Relaxed surfaces of CaSr2Y2Nb2Fe2As2SN6 (I4/mmm)

Miller indices refer to the conventional cell with roughly a = 4.0 Å, c = 35.4 Å. A slab's termination, or an adsorbate's site, needn't be the most stable one. Unless it was free, the lattice is the bulk crystal's, which may come from another functional.

A (001) slab (4 As, 2 Ca, 4 Fe, 12 N, 4 Nb, 2 S, 4 Sr and 4 Y atoms), relaxed in r2SCAN with the first 16 atoms held:
36
Lattice="5.6372 0 0 0 5.6698 0 0 0 31.5122" pbc="T T F"
Nb 2.819 0 12.272
Nb 0 2.835 12.272
N 1.409 1.417 12.803
N 4.228 1.417 12.803
N 1.409 4.252 12.803
N 4.228 4.252 12.803
Y 0 0 14.028
Y 2.819 2.835 14.028
As 2.819 0 15.718
As 0 2.835 15.718
Fe 1.409 1.417 17.106
Fe 4.228 1.417 17.106
Fe 1.409 4.252 17.106
Fe 4.228 4.252 17.106
As 0 0 18.494
As 2.819 2.835 18.494
S 0 0 7.624
S 2.819 2.835 7.624
Ca 2.819 0 7.891
Ca 0 2.835 7.891
N 2.819 0 10.398
N 0 2.835 10.398
Sr 0 0 10.49
Sr 2.819 2.835 10.49
Y 2.819 0 20.187
Y 0 2.835 20.187
N 1.409 1.417 21.41
N 4.228 1.417 21.41
N 1.409 4.252 21.41
N 4.228 4.252 21.41
Nb 0 0 21.932
Nb 2.819 2.835 21.932
N 0 0 23.795
Sr 2.819 0 23.751
Sr 0 2.835 23.751
N 2.819 2.835 23.795
